Relaxed structures from a DFT study of P substituting for Ni at the (110) twin boundary in MnP-type NiSi

They can include metastable forms and reference structures, such as a clean host or a free molecule. Learned potentials proposed many of the starting structures, and made any amorphous part.

A periodic cell (Ni71PSi72), relaxed in r2SCAN with the first 24 atoms held:
144
Lattice="5.5689 6.1081 0 -5.5689 6.1081 0 0 0 25.0817" pbc="T T T"
Ni -0.311 5.533 0.007
Ni -0.311 11.641 0.007
Si -0.963 3.313 0.412
Si -0.963 9.421 0.412
Si -1.763 7.01 0.972
Si 3.806 7.011 0.972
Ni 0.387 1.621 1.335
Ni -2.457 4.832 1.305
Ni 3.112 4.832 1.305
Ni 0.387 7.729 1.335
Si -4.619 5.471 1.932
Si 0.95 5.47 1.932
Si -1.834 2.417 23.15
Si -1.834 8.524 23.15
Ni -2.398 4.675 23.747
Ni 3.171 4.675 23.747
Ni 0.327 1.778 23.777
Ni 0.327 7.886 23.777
Si 1.022 3.957 24.109
Si 1.022 10.065 24.109
Si -3.747 6.367 24.67
Si 1.822 6.367 24.67
Ni -3.096 8.587 25.075
Ni 2.473 8.587 25.075
Si 1.882 3.09 2.232
Si 1.884 9.197 2.232
Ni -0.356 3.777 2.728
Ni -0.352 9.886 2.722
Ni -3.121 6.915 2.855
Ni 2.45 6.912 2.859
Si -0.911 1.552 3.261
Si -0.917 7.659 3.255
Si -1.859 5.189 3.63
Si 3.726 5.195 3.627
Ni -2.445 2.966 4.185
Ni 0.332 5.943 4.154
Ni -5.225 5.955 4.161
Ni -2.437 9.082 4.183
Si 0.954 3.698 4.624
Si 0.944 9.81 4.632
Si -3.703 7.376 5.071
Si 1.829 7.381 5.064
Ni -0.348 2.01 5.51
Ni -0.354 8.109 5.491
Ni -3.134 5.135 5.574
Ni 2.45 5.135 5.556
Si -0.949 5.856 6.059
Si 4.647 5.868 6.081
Si -1.892 3.393 6.435
Si -1.81 9.548 6.421
Ni 0.33 4.144 6.886
Ni 0.354 10.267 6.924
Ni 3.084 7.243 6.957
Ni -2.445 7.251 7.022
Si 0.974 1.937 7.378
Si 0.86 7.954 7.418
Si 1.847 5.505 7.885
Si -3.736 5.563 7.892
Ni 2.541 3.315 8.311
Ni 2.359 9.386 8.338
Ni -0.364 6.224 8.359
Ni 5.258 6.353 8.413
Si -1.043 4.032 8.743
Si -0.876 10.141 8.886
Si 3.256 7.461 9.228
Si -1.926 7.641 9.315
P -0.124 2.166 9.637
Ni 0.308 8.328 9.67
Ni -2.459 5.373 9.818
Ni 3.063 5.264 9.893
Si 0.817 5.942 10.334
Si -4.636 5.976 10.394
Si 1.789 3.386 10.535
Si 1.851 9.7 10.627
Ni -0.327 10.339 11.232
Ni -0.33 4.201 11.282
Ni -3.078 7.395 11.35
Ni 2.319 7.397 11.278
Si -0.965 8.162 11.605
Si -1.111 2 11.686
Si -1.765 5.726 12.185
Si 3.749 5.725 12.151
Ni 3.123 3.54 12.529
Ni 0.313 0.478 12.576
Ni -2.488 3.537 12.564
Ni 0.328 6.591 12.614
Si 0.981 2.731 12.896
Si 0.962 8.818 13.008
Si -3.786 5.144 13.54
Si 1.783 5.112 13.533
Ni -0.377 4.439 13.908
Ni -3.12 7.334 13.914
Ni 2.48 7.314 13.888
Ni -0.37 10.539 13.892
Si -0.95 6.699 14.511
Si 4.637 6.684 14.503
Si -1.877 2.973 14.805
Si -1.886 9.09 14.791
Ni 0.352 2.307 15.273
Ni 0.349 8.408 15.308
Ni -2.455 5.271 15.436
Ni 3.121 5.265 15.423
Si 0.907 4.536 15.838
Si 0.907 10.638 15.838
Si -3.719 7.011 16.204
Si 1.865 7.007 16.203
Ni -0.338 6.258 16.73
Ni 5.229 6.255 16.727
Ni 2.445 3.131 16.752
Ni 2.45 9.238 16.759
Si -0.926 2.407 17.206
Si -0.938 8.519 17.216
Si 3.709 4.843 17.65
Si -1.853 4.84 17.653
Ni 0.346 4.116 18.091
Ni -2.446 7.104 18.142
Ni 3.129 7.108 18.147
Ni 0.344 10.224 18.093
Si -4.643 6.391 18.631
Si 0.929 6.391 18.634
Si 1.867 2.723 19.018
Si 1.866 8.831 19.02
Ni -0.331 2.01 19.512
Ni -0.333 8.116 19.509
Ni -3.121 4.996 19.561
Ni 2.448 4.997 19.563
Si -0.92 4.271 20.001
Si -0.921 10.377 20.002
Si -1.84 6.701 20.439
Si 3.729 6.702 20.442
Ni -2.437 2.853 20.924
Ni -5.223 5.983 20.891
Ni 0.347 5.984 20.895
Ni -2.437 8.961 20.924
Si 0.934 2.103 21.454
Si 0.933 8.211 21.453
Si -3.685 4.578 21.813
Si 1.884 4.577 21.814
Ni -0.325 3.839 22.222
Ni -0.326 9.948 22.224
Ni -3.129 6.808 22.355
Ni 2.44 6.809 22.357
Si -0.893 6.134 22.849
Si 4.676 6.134 22.847

A periodic cell (Ni71PSi72), relaxed in r2SCAN with the first 24 atoms held:
144
Lattice="5.5689 6.1081 0 -5.5689 6.1081 0 0 0 25.0817" pbc="T T T"
Ni -0.311 5.533 0.007
Ni -0.311 11.641 0.007
Si -0.963 3.313 0.412
Si -0.963 9.421 0.412
Si -1.763 7.01 0.972
Si 3.806 7.011 0.972
Ni 0.387 1.621 1.335
Ni -2.457 4.832 1.305
Ni 3.112 4.832 1.305
Ni 0.387 7.729 1.335
Si -4.619 5.471 1.932
Si 0.95 5.47 1.932
Si -1.834 2.417 23.15
Si -1.834 8.524 23.15
Ni -2.398 4.675 23.747
Ni 3.171 4.675 23.747
Ni 0.327 1.778 23.777
Ni 0.327 7.886 23.777
Si 1.022 3.957 24.109
Si 1.022 10.065 24.109
Si -3.747 6.367 24.67
Si 1.822 6.367 24.67
Ni -3.096 8.587 25.075
Ni 2.473 8.587 25.075
Si 1.886 3.091 2.232
Si 1.88 9.199 2.231
Ni -0.352 3.769 2.723
Ni -0.351 9.879 2.729
Ni -3.117 6.919 2.848
Ni 2.45 6.915 2.856
Si -0.914 1.55 3.264
Si -0.914 7.662 3.268
Si -1.85 5.188 3.612
Si 3.727 5.193 3.619
Ni -5.222 5.95 4.149
Ni 0.345 5.946 4.145
Ni -2.45 2.967 4.181
Ni -2.437 9.083 4.191
Si 0.949 3.689 4.626
Si 0.932 9.811 4.651
Si -3.709 7.375 5.065
Si 1.834 7.384 5.066
Ni -0.338 2.002 5.508
Ni 2.452 5.117 5.55
Ni -0.35 8.127 5.525
Ni -3.127 5.119 5.55
Si -0.945 5.835 6.024
Si 4.657 5.843 6.065
Si -1.88 3.396 6.435
Si -1.859 9.532 6.479
Ni 0.305 4.101 6.91
Ni -2.413 7.265 6.957
Ni 3.121 7.251 6.953
Ni 0.325 10.232 6.983
Si 0.976 1.879 7.406
Si 0.903 7.977 7.435
Si 1.743 5.588 7.731
Si -3.658 5.543 7.845
Ni -0.406 6.251 8.293
Ni 5.333 6.284 8.26
Ni 2.451 3.286 8.38
Ni 2.433 9.38 8.361
Si -0.913 3.986 8.884
Si -0.863 10.296 9.065
Si -1.92 7.661 9.248
Si 3.736 7.666 9.165
Ni 0.31 2.2 9.68
P 2.744 5.305 9.737
Ni 0.302 8.387 9.66
Ni -2.436 5.375 9.809
Si -4.687 5.994 10.283
Si 0.49 6.095 10.361
Si 1.925 9.682 10.632
Si 1.717 3.575 10.742
Ni 2.429 7.278 11.067
Ni -3.163 7.473 11.191
Ni -0.424 4.191 11.268
Ni -0.179 10.317 11.392
Si -1.082 1.995 11.576
Si -1.013 8.199 11.588
Si -1.846 5.771 12.171
Si 3.8 5.72 12.269
Ni 0.333 0.489 12.534
Ni -2.48 3.52 12.591
Ni 3.071 3.528 12.598
Ni 0.308 6.613 12.585
Si 0.905 2.694 13.032
Si 0.948 8.837 13.015
Si -3.81 5.126 13.54
Si 1.748 5.134 13.539
Ni 2.485 7.32 13.822
Ni -0.39 4.431 13.921
Ni -3.098 7.315 13.854
Ni -0.395 10.543 13.945
Si -0.947 6.68 14.502
Si 4.647 6.713 14.488
Si -1.893 2.965 14.814
Si -1.897 9.064 14.82
Ni 0.346 2.308 15.332
Ni 0.343 8.395 15.312
Ni -2.46 5.263 15.432
Ni 3.119 5.277 15.402
Si 0.912 4.537 15.847
Si 0.911 10.632 15.849
Si -3.708 7.005 16.199
Si 1.865 7.001 16.197
Ni -0.342 6.257 16.731
Ni 5.226 6.254 16.717
Ni 2.439 3.123 16.768
Ni 2.44 9.223 16.766
Si -0.943 2.408 17.236
Si -0.945 8.516 17.225
Si 3.705 4.844 17.641
Si -1.863 4.839 17.651
Ni 0.34 4.117 18.099
Ni 0.338 10.223 18.095
Ni -2.449 7.099 18.15
Ni 3.121 7.1 18.152
Si -4.652 6.391 18.629
Si 0.924 6.392 18.633
Si 1.861 2.719 19.026
Si 1.86 8.829 19.026
Ni -0.337 2.009 19.521
Ni -0.337 8.115 19.515
Ni -3.128 4.997 19.562
Ni 2.445 4.996 19.562
Si -0.928 4.27 20.005
Si -0.927 10.378 20.003
Si -1.846 6.7 20.443
Si 3.724 6.7 20.444
Ni -2.441 2.853 20.929
Ni -5.226 5.982 20.892
Ni 0.342 5.981 20.893
Ni -2.44 8.96 20.926
Si 0.933 2.103 21.459
Si 0.93 8.21 21.456
Si -3.689 4.579 21.815
Si 1.883 4.579 21.814
Ni -0.327 3.84 22.224
Ni -0.328 9.949 22.224
Ni -3.13 6.808 22.359
Ni 2.438 6.809 22.358
Si -0.893 6.133 22.849
Si 4.676 6.133 22.849

A periodic cell (Ni71PSi72), relaxed in r2SCAN with the first 24 atoms held:
144
Lattice="5.5689 6.1081 0 -5.5689 6.1081 0 0 0 25.0817" pbc="T T T"
Ni -0.311 5.533 0.007
Ni -0.311 11.641 0.007
Si -0.963 3.313 0.412
Si -0.963 9.421 0.412
Si -1.763 7.01 0.972
Si 3.806 7.011 0.972
Ni 0.387 1.621 1.335
Ni -2.457 4.832 1.305
Ni 3.112 4.832 1.305
Ni 0.387 7.729 1.335
Si -4.619 5.471 1.932
Si 0.95 5.47 1.932
Si -1.834 2.417 23.15
Si -1.834 8.524 23.15
Ni -2.398 4.675 23.747
Ni 3.171 4.675 23.747
Ni 0.327 1.778 23.777
Ni 0.327 7.886 23.777
Si 1.022 3.957 24.109
Si 1.022 10.065 24.109
Si -3.747 6.367 24.67
Si 1.822 6.367 24.67
Ni -3.096 8.587 25.075
Ni 2.473 8.587 25.075
Si 1.888 3.086 2.231
Si 1.89 9.196 2.228
Ni -0.341 3.768 2.727
Ni -0.348 9.879 2.718
Ni -3.11 6.91 2.866
Ni 2.458 6.915 2.853
Si -0.901 1.549 3.267
Si -0.902 7.657 3.259
Si -1.825 5.191 3.613
Si 3.732 5.192 3.613
Ni -2.423 2.968 4.183
Ni 0.36 5.947 4.15
Ni -5.21 5.953 4.153
Ni -2.433 9.077 4.176
Si 0.954 3.703 4.643
Si 0.971 9.803 4.605
Si -3.703 7.386 5.084
Si 1.863 7.383 5.071
Ni -0.324 2.01 5.529
Ni -3.099 5.137 5.531
Ni -0.328 8.122 5.502
Ni 2.455 5.134 5.553
Si 4.64 5.861 6.032
Si -0.906 5.857 6.059
Si -1.842 3.423 6.436
Si -1.857 9.525 6.41
Ni 0.376 10.276 6.86
Ni 0.358 4.148 6.952
Ni -2.406 7.276 6.985
Ni 3.143 7.258 6.978
Si 0.974 1.911 7.427
Si 0.95 7.992 7.399
Si -3.673 5.561 7.812
Si 1.87 5.567 7.867
Ni -0.309 6.288 8.318
Ni 5.253 6.315 8.272
Ni 2.445 9.425 8.331
Ni 2.479 3.325 8.38
Si -0.924 10.118 8.7
Si -0.952 4.094 8.865
Si 3.715 7.729 9.239
Si -1.772 7.754 9.28
Ni 0.357 2.425 9.639
Ni 0.393 8.427 9.626
Ni -2.4 5.537 9.782
Ni 3.21 5.473 9.769
Si -4.477 6.411 10.095
Si 0.925 6.163 10.285
Si 1.926 9.852 10.546
Si 1.85 3.824 10.656
P -0.274 10.967 10.938
Ni -0.347 4.452 11.205
Ni 2.414 7.619 11.195
Ni -3.075 7.706 11.207
Si -0.997 2.254 11.532
Si -0.899 8.424 11.627
Si 3.604 5.921 12.242
Si -1.841 5.954 12.158
Ni 0.243 0.55 12.519
Ni -2.528 3.699 12.508
Ni 3.025 3.624 12.631
Ni 0.321 6.67 12.562
Si 0.91 2.747 13.019
Si 0.993 8.848 13.125
Si -3.86 5.203 13.536
Si 1.673 5.146 13.583
Ni -0.455 4.452 13.899
Ni 2.421 7.313 13.915
Ni -3.142 7.353 13.851
Ni -0.43 10.558 13.921
Si -0.965 6.722 14.49
Si 4.597 6.704 14.495
Si -1.942 2.991 14.785
Si -1.921 9.092 14.821
Ni 0.303 2.308 15.308
Ni -2.494 5.289 15.411
Ni 3.067 5.279 15.441
Ni 0.322 8.409 15.352
Si 0.879 10.655 15.839
Si 0.847 4.532 15.854
Si -3.742 7.024 16.199
Si 1.82 7.001 16.24
Ni -0.382 6.267 16.736
Ni 5.195 6.266 16.724
Ni 2.405 3.139 16.769
Ni 2.411 9.245 16.764
Si -0.975 2.422 17.221
Si -0.981 8.528 17.238
Si -1.897 4.852 17.647
Si 3.68 4.851 17.655
Ni 0.308 4.128 18.102
Ni 0.313 10.233 18.093
Ni -2.48 7.111 18.155
Ni 3.097 7.113 18.157
Si -4.675 6.399 18.631
Si 0.893 6.397 18.645
Si 1.834 2.732 19.028
Si 1.836 8.839 19.027
Ni -0.36 2.016 19.516
Ni -0.359 8.125 19.523
Ni -3.15 5.003 19.561
Ni 2.422 5.002 19.568
Si -0.951 4.278 20.008
Si -0.947 10.385 20.007
Si -1.863 6.703 20.445
Si 3.709 6.704 20.446
Ni -2.456 2.856 20.928
Ni -5.241 5.986 20.894
Ni 0.327 5.984 20.898
Ni -2.456 8.962 20.928
Si 0.918 2.105 21.455
Si 0.92 8.212 21.459
Si -3.697 4.585 21.816
Si 1.872 4.582 21.818
Ni -0.336 3.844 22.225
Ni -0.336 9.952 22.225
Ni -3.141 6.815 22.361
Ni 2.429 6.812 22.361
Si -0.901 6.137 22.852
Si 4.669 6.137 22.851

A periodic cell (Ni71PSi72), relaxed in r2SCAN with the first 24 atoms held:
144
Lattice="5.5689 6.1081 0 -5.5689 6.1081 0 0 0 25.0817" pbc="T T T"
Ni -0.311 5.533 0.007
Ni -0.311 11.641 0.007
Si -0.963 3.313 0.412
Si -0.963 9.421 0.412
Si -1.763 7.01 0.972
Si 3.806 7.011 0.972
Ni 0.387 1.621 1.335
Ni -2.457 4.832 1.305
Ni 3.112 4.832 1.305
Ni 0.387 7.729 1.335
Si -4.619 5.471 1.932
Si 0.95 5.47 1.932
Si -1.834 2.417 23.15
Si -1.834 8.524 23.15
Ni -2.398 4.675 23.747
Ni 3.171 4.675 23.747
Ni 0.327 1.778 23.777
Ni 0.327 7.886 23.777
Si 1.022 3.957 24.109
Si 1.022 10.065 24.109
Si -3.747 6.367 24.67
Si 1.822 6.367 24.67
Ni -3.096 8.587 25.075
Ni 2.473 8.587 25.075
Si 1.882 3.092 2.229
Si 1.878 9.203 2.225
Ni -0.353 3.781 2.725
Ni -0.354 9.89 2.729
Ni -3.123 6.924 2.853
Ni 2.448 6.921 2.851
Si -0.917 1.563 3.255
Si -0.92 7.673 3.256
Si -1.844 5.208 3.614
Si 3.726 5.207 3.616
Ni -5.227 5.966 4.149
Ni 0.344 5.97 4.141
Ni -2.441 2.992 4.169
Ni -2.441 9.098 4.184
Si 0.95 3.728 4.63
Si 0.957 9.834 4.63
Si -3.735 7.41 5.057
Si 1.842 7.409 5.055
Ni -0.348 2.046 5.493
Ni -3.127 5.171 5.543
Ni 2.445 5.164 5.541
Ni -0.345 8.152 5.495
Si -0.931 5.883 6.038
Si 4.637 5.9 6.054
Si -1.864 3.456 6.415
Si -1.844 9.577 6.427
Ni 0.337 4.187 6.919
Ni -2.438 7.303 6.944
Ni 0.342 10.315 6.919
Ni 3.126 7.303 6.956
Si 0.939 1.937 7.395
Si 0.949 8.046 7.383
Si 1.85 5.612 7.838
Si -3.738 5.64 7.857
Ni 2.448 3.372 8.328
Ni -0.318 6.336 8.293
Ni 5.226 6.36 8.321
Ni 2.418 9.499 8.308
Si -1.003 4.146 8.808
Si -0.938 10.258 8.842
Si -1.738 7.838 9.107
Si 3.648 7.782 9.21
Ni 0.247 2.453 9.526
Ni 0.405 8.554 9.593
Ni -2.454 5.564 9.723
Ni 3.118 5.548 9.754
Si 0.895 6.238 10.283
Si -4.685 6.366 10.341
Si 1.795 3.813 10.523
Si 1.867 9.968 10.603
P -2.76 7.535 11.112
Ni -0.359 10.634 11.094
Ni -0.32 4.439 11.154
Ni 2.451 7.656 11.193
Si -0.9 2.208 11.514
Si -0.611 8.444 11.617
Si 3.667 5.871 12.103
Si -1.702 5.878 12.269
Ni 3.035 3.472 12.434
Ni -2.404 3.685 12.489
Ni 0.219 0.494 12.595
Ni 0.41 6.662 12.606
Si 0.903 2.696 13.143
Si 1.161 8.859 13.148
Si 1.805 5.085 13.526
Si -3.813 5.18 13.489
Ni -0.368 4.438 13.919
Ni 2.501 7.253 13.92
Ni -0.371 10.503 13.866
Ni -3.144 7.321 13.953
Si -0.951 6.713 14.507
Si 4.637 6.662 14.533
Si -1.879 2.96 14.784
Si -1.891 9.081 14.759
Ni 0.358 8.39 15.332
Ni 0.34 2.286 15.389
Ni -2.455 5.238 15.423
Ni 3.123 5.224 15.435
Si 0.923 4.522 15.842
Si 0.904 10.628 15.815
Si -3.711 6.966 16.239
Si 1.866 6.973 16.22
Ni -0.342 6.233 16.726
Ni 5.228 6.231 16.743
Ni 2.452 3.099 16.756
Ni 2.437 9.218 16.758
Si -0.967 2.391 17.247
Si -0.941 8.499 17.226
Si -1.873 4.829 17.65
Si 3.706 4.818 17.659
Ni 0.337 4.092 18.084
Ni 0.34 10.209 18.09
Ni -2.444 7.09 18.165
Ni 3.114 7.087 18.165
Si -4.649 6.375 18.648
Si 0.912 6.368 18.641
Si 1.86 2.71 19.024
Si 1.856 8.819 19.023
Ni -0.339 1.995 19.525
Ni -0.337 8.102 19.518
Ni -3.124 4.983 19.569
Ni 2.442 4.98 19.566
Si -0.923 4.257 19.999
Si -0.922 10.364 20.003
Si -1.843 6.688 20.449
Si 3.723 6.685 20.45
Ni -2.441 2.841 20.926
Ni -5.226 5.969 20.9
Ni 0.343 5.969 20.898
Ni -2.44 8.949 20.928
Si 0.932 2.093 21.46
Si 0.93 8.201 21.457
Si -3.683 4.57 21.817
Si 1.886 4.571 21.816
Ni -0.325 3.834 22.223
Ni -0.325 9.943 22.226
Ni -3.129 6.803 22.361
Ni 2.438 6.805 22.363
Si -0.891 6.13 22.853
Si 4.676 6.132 22.853

A periodic cell (Ni71PSi72), relaxed in r2SCAN with the first 24 atoms held:
144
Lattice="5.5689 6.1081 0 -5.5689 6.1081 0 0 0 25.0817" pbc="T T T"
Ni -0.311 5.533 0.007
Ni -0.311 11.641 0.007
Si -0.963 3.313 0.412
Si -0.963 9.421 0.412
Si -1.763 7.01 0.972
Si 3.806 7.011 0.972
Ni 0.387 1.621 1.335
Ni -2.457 4.832 1.305
Ni 3.112 4.832 1.305
Ni 0.387 7.729 1.335
Si -4.619 5.471 1.932
Si 0.95 5.47 1.932
Si -1.834 2.417 23.15
Si -1.834 8.524 23.15
Ni -2.398 4.675 23.747
Ni 3.171 4.675 23.747
Ni 0.327 1.778 23.777
Ni 0.327 7.886 23.777
Si 1.022 3.957 24.109
Si 1.022 10.065 24.109
Si -3.747 6.367 24.67
Si 1.822 6.367 24.67
Ni -3.096 8.587 25.075
Ni 2.473 8.587 25.075
Si 1.89 3.08 2.232
Si 1.889 9.189 2.231
Ni -0.347 3.757 2.723
Ni -0.347 9.866 2.724
Ni -3.112 6.895 2.856
Ni 2.456 6.896 2.855
Si -0.905 1.527 3.262
Si -0.904 7.637 3.266
Si -1.854 5.158 3.622
Si 3.713 5.159 3.625
Ni -2.445 2.929 4.184
Ni -5.229 5.909 4.151
Ni 0.34 5.91 4.154
Ni -2.444 9.04 4.186
Si 0.94 3.652 4.636
Si 0.936 9.762 4.643
Si -3.717 7.33 5.073
Si 1.849 7.332 5.069
Ni -0.345 1.948 5.51
Ni -0.347 8.058 5.519
Ni -3.124 5.073 5.557
Ni 2.443 5.072 5.564
Si -0.928 5.785 6.061
Si 4.642 5.782 6.054
Si -1.866 3.349 6.436
Si -1.867 9.459 6.445
Ni 0.337 4.063 6.927
Ni 0.327 10.169 6.942
Ni -2.448 7.187 6.981
Ni 3.119 7.183 6.968
Si 0.918 1.796 7.419
Si 0.924 7.908 7.42
Si -3.725 5.475 7.849
Si 1.837 5.479 7.864
Ni -0.341 6.199 8.323
Ni 5.218 6.195 8.315
Ni 2.437 9.326 8.348
Ni 2.44 3.206 8.351
Si -0.94 3.952 8.849
Si -0.94 10.09 8.899
Si -1.875 7.601 9.237
Si 3.649 7.58 9.221
Ni 0.296 2.199 9.635
Ni 0.34 8.36 9.63
Ni -2.426 5.36 9.747
Ni 3.104 5.36 9.783
Si -4.669 6.035 10.261
Si 0.86 6.067 10.314
Si 1.744 3.672 10.503
Si 1.853 9.787 10.598
Ni -0.363 4.279 11.169
Ni -3.118 7.409 11.157
Ni 2.362 7.542 11.174
Ni -0.296 10.411 11.218
Si -1.065 2.091 11.496
Si -0.976 8.249 11.512
Si 3.758 5.827 12.031
Si -1.754 5.81 12.063
Ni 0.278 0.529 12.513
P 2.683 3.185 12.512
Ni -2.448 3.64 12.541
Ni 0.313 6.752 12.593
Si 0.936 9.031 12.96
Si 0.529 2.687 13.206
Si -3.708 5.313 13.539
Si 1.885 5.347 13.505
Ni -0.346 4.632 13.933
Ni 2.441 7.566 13.941
Ni -3.153 7.559 13.969
Ni -0.288 10.739 13.977
Si -0.957 6.867 14.493
Si 4.646 6.866 14.491
Si -1.873 3.167 14.831
Si -1.82 9.29 14.882
Ni 0.35 8.57 15.31
Ni 3.146 5.411 15.405
Ni 0.329 2.475 15.454
Ni -2.421 5.439 15.464
Si 0.961 4.699 15.843
Si 0.966 10.802 15.865
Si 1.859 7.139 16.211
Si -3.724 7.137 16.266
Ni -0.332 6.386 16.729
Ni 5.227 6.378 16.741
Ni 2.45 3.256 16.795
Ni 2.44 9.357 16.785
Si -0.926 8.625 17.25
Si -0.981 2.519 17.29
Si -1.843 4.957 17.671
Si 3.725 4.959 17.656
Ni 0.351 4.203 18.097
Ni 0.351 10.328 18.113
Ni -2.437 7.208 18.176
Ni 3.115 7.199 18.181
Si 0.927 6.471 18.636
Si -4.64 6.477 18.654
Si 1.849 2.798 19.046
Si 1.848 8.916 19.038
Ni -0.34 2.077 19.549
Ni -0.339 8.182 19.526
Ni -3.123 5.068 19.58
Ni 2.442 5.061 19.559
Si -0.931 4.328 20.006
Si -0.935 10.435 20.009
Si 3.73 6.746 20.459
Si -1.83 6.752 20.458
Ni -2.439 2.896 20.932
Ni -5.225 6.021 20.901
Ni 0.348 6.022 20.894
Ni -2.436 9.006 20.934
Si 0.943 2.135 21.473
Si 0.938 8.244 21.462
Si -3.697 4.603 21.822
Si 1.873 4.608 21.817
Ni -0.333 3.86 22.224
Ni -0.334 9.969 22.229
Ni -3.134 6.824 22.36
Ni 2.431 6.828 22.361
Si -0.897 6.141 22.851
Si 4.667 6.144 22.854

A slab (Ni71PSi72), relaxed in r2SCAN with the first 24 atoms held:
144
Lattice="5.5689 6.1081 0 -5.5689 6.1081 0 0 0 37.12" pbc="T T F"
Si -1.821 2.359 17.306
Si -1.821 8.467 17.306
Ni 0.339 1.717 17.931
Ni -2.386 4.613 17.909
Ni 3.183 4.613 17.909
Ni 0.339 7.825 17.931
Si 1.032 3.9 18.268
Si 1.032 10.008 18.268
Si -3.737 6.305 18.835
Si 1.832 6.305 18.835
Ni -0.304 5.476 19.248
Ni -3.089 8.527 19.225
Ni 2.48 8.527 19.225
Ni -0.304 11.584 19.248
Si -0.96 3.261 19.644
Si -0.96 9.369 19.644
Si -1.754 6.962 20.218
Si 3.815 6.962 20.218
Ni -2.452 4.786 20.535
Ni 3.117 4.786 20.535
Ni 0.395 1.574 20.56
Ni 0.395 7.682 20.56
Si -4.607 5.432 21.175
Si 0.962 5.431 21.175
Si -1.683 5.724 6.492
Si 3.886 5.725 6.493
Ni 0.263 0.675 6.89
Ni -2.471 3.637 6.944
Ni 3.098 3.637 6.944
Ni 0.263 6.783 6.89
Si 0.968 2.792 7.09
Si 0.968 8.9 7.09
Si -3.859 5.228 7.544
Si 1.71 5.228 7.544
Ni -3.101 7.365 8.022
Ni 2.468 7.365 8.022
Ni -0.351 4.457 8.073
Ni -0.351 10.565 8.073
Si -0.971 6.748 8.693
Si 4.598 6.748 8.694
Si -1.863 2.977 8.979
Si -1.863 9.085 8.979
Ni 0.357 2.309 9.465
Ni -2.456 5.252 9.477
Ni 3.113 5.252 9.477
Ni 0.357 8.417 9.465
Si 0.931 4.543 9.975
Si 0.931 10.652 9.975
Si -3.684 7.001 10.337
Si 1.884 7.001 10.337
Ni 2.446 3.137 10.919
Ni -0.336 6.248 10.874
Ni 5.233 6.248 10.874
Ni 2.446 9.245 10.919
Si -0.93 2.401 11.38
Si -0.93 8.509 11.38
Si -1.86 4.85 11.764
Si 3.709 4.85 11.764
Ni 0.345 4.11 12.252
Ni -2.441 7.101 12.317
Ni 3.128 7.101 12.317
Ni 0.345 10.218 12.252
Si -4.629 6.375 12.771
Si 0.94 6.375 12.771
Si 1.853 2.703 13.177
Si 1.853 8.811 13.177
Ni -0.331 1.979 13.665
Ni -3.118 4.963 13.699
Ni 2.451 4.963 13.699
Ni -0.331 8.087 13.665
Si -0.926 4.236 14.152
Si -0.926 10.344 14.152
Si -1.836 6.661 14.597
Si 3.733 6.661 14.597
Ni -5.217 5.939 15.038
Ni 0.352 5.939 15.037
Ni -2.432 2.814 15.075
Ni -2.432 8.922 15.075
Si 0.941 2.058 15.608
Si 0.941 8.166 15.608
Si -3.679 4.535 15.966
Si 1.89 4.535 15.967
Ni -0.32 3.792 16.38
Ni -0.32 9.901 16.38
Ni -3.123 6.761 16.514
Ni 2.446 6.761 16.513
Si -0.887 6.077 17
Si 4.681 6.077 17
Si 1.895 3.038 21.466
Si 1.899 9.142 21.472
Ni -0.344 3.726 21.961
Ni -0.341 9.831 21.957
Ni -3.107 6.865 22.105
Ni 2.461 6.862 22.116
Si -0.899 1.501 22.509
Si -0.893 7.602 22.505
Si -1.846 5.13 22.867
Si 3.733 5.131 22.86
Ni -2.439 2.904 23.445
Ni -5.217 5.893 23.399
Ni 0.351 5.881 23.41
Ni -2.434 9.014 23.425
Si 0.953 3.631 23.866
Si 0.956 9.743 23.863
Si -3.725 7.323 24.334
Si 1.849 7.315 24.35
Ni -0.345 1.948 24.762
Ni -3.117 5.07 24.8
Ni 2.459 5.066 24.789
Ni -0.33 8.045 24.753
Si -0.939 5.803 25.317
Si 4.653 5.808 25.318
Si -1.879 3.349 25.717
Si -1.841 9.455 25.672
Ni 0.334 4.089 26.121
Ni 0.386 10.203 26.111
Ni -2.445 7.196 26.22
Ni 3.134 7.202 26.244
Si 0.92 1.84 26.707
Si 0.899 7.938 26.729
Si -3.703 5.484 27.143
Si 1.834 5.488 27.068
Ni 2.441 3.252 27.554
Ni -0.347 6.2 27.621
Ni 5.293 6.227 27.596
Ni 2.434 9.335 27.643
Si -0.923 10.123 27.948
Si -0.971 3.977 28.033
Si -1.889 7.582 28.476
Si 3.82 7.615 28.533
Ni 0.367 2.338 28.945
Ni 3.181 5.421 28.873
Ni 0.22 8.422 28.945
Ni -2.514 5.361 29.058
Si 1.058 6.251 29.472
Si -4.547 6.334 29.635
Si 1.821 3.905 29.858
Ni -0.258 4.634 30.049
Ni 2.37 7.815 30.141
Si 1.647 9.882 30.051
Ni -3.025 7.976 30.264
Si -1.285 9.74 30.304
Si -1.554 3.033 30.597
P 0.296 11.069 31.377
